Relaxed structures from a DFT study of a free-standing 1.38 nm thick (111) film of Al (Fm-3m); 6 atomic layers

They can include metastable forms, forms that only their symmetry keeps from distorting, and reference structures, such as a clean host or a free molecule. Many lattices were held, and may come from another functional.

A film (6 Al atoms), relaxed in PBEsol:
6
Lattice="2.8202 0 0 1.4101 2.4424 0 0 0 26.5" pbc="T T F"
Al 2.82 1.628 7.458
Al 1.41 0.814 9.804
Al 0 0 12.1
Al 2.82 1.628 14.4
Al 1.41 0.814 16.696
Al 0 0 19.042

A film (6 Al atoms), relaxed in r2SCAN:
6
Lattice="2.8202 0 0 1.4101 2.4424 0 0 0 26.5" pbc="T T F"
Al 2.82 1.628 7.467
Al 1.41 0.814 9.791
Al 0 0 12.089
Al 2.82 1.628 14.411
Al 1.41 0.814 16.709
Al 0 0 19.033
